Relaxed surfaces of Zr15C10Ge6 (P-3m1)

Miller indices refer to the conventional cell with roughly a = 3.4 Å, c = 49.8 Å. A slab's termination, or an adsorbate's site, needn't be the most stable one. Unless it was free, the lattice is the bulk crystal's, which may come from another functional.

A (0001) slab (20 C, 12 Ge and 30 Zr atoms), relaxed in r2SCAN:
62
Lattice="3.3512 0 0 0 5.8045 0 0 0 62.4061" pbc="T T F"
Ge 1.676 3.978 7.243
Ge 0 0.053 7.341
Zr 1.676 0.908 9.535
Zr 0 3.878 9.628
C 0 1.917 10.729
C 1.676 4.837 10.807
Zr 1.676 2.884 12.175
Zr 0 5.802 12.171
C 1.676 0.959 13.582
C 0 3.857 13.575
Zr 0 1.925 14.771
Zr 1.676 4.826 14.77
Ge 1.676 2.896 16.924
Ge 0 5.796 16.922
Zr 0 1.928 19.074
Zr 1.676 4.831 19.074
C 1.676 0.961 20.269
C 0 3.863 20.269
Zr 1.676 2.895 21.673
Zr 0 5.797 21.673
C 0 1.927 23.076
C 1.676 4.829 23.076
Zr 1.676 0.96 24.272
Zr 0 3.862 24.272
Ge 1.676 2.894 26.424
Ge 0 5.798 26.424
Zr 1.676 0.961 28.577
Zr 0 3.864 28.577
C 0 1.929 29.773
C 1.676 4.831 29.772
Zr 1.676 2.896 31.176
Zr 0 5.798 31.176
C 1.676 0.961 32.579
C 0 3.864 32.579
Zr 0 1.929 33.775
Zr 1.676 4.831 33.775
Ge 1.676 2.898 35.927
Ge 0 5.799 35.927
Zr 0 1.93 38.08
Zr 1.676 4.832 38.08
C 1.676 0.963 39.276
C 0 3.865 39.276
Zr 1.676 2.897 40.679
Zr 0 5.8 40.678
C 0 1.929 42.083
C 1.676 4.831 42.082
Zr 1.676 0.961 43.278
Zr 0 3.864 43.278
Ge 1.676 2.896 45.428
Ge 0 5.8 45.43
Zr 1.676 0.966 47.582
Zr 0 3.867 47.581
C 0 1.935 48.776
C 1.676 4.834 48.77
Zr 1.676 2.908 50.177
Zr 0 5.795 50.181
C 1.676 0.955 51.545
C 0 3.875 51.623
Zr 0 1.915 52.724
Zr 1.676 4.884 52.817
Ge 0 5.74 55.01
Ge 1.676 1.814 55.109
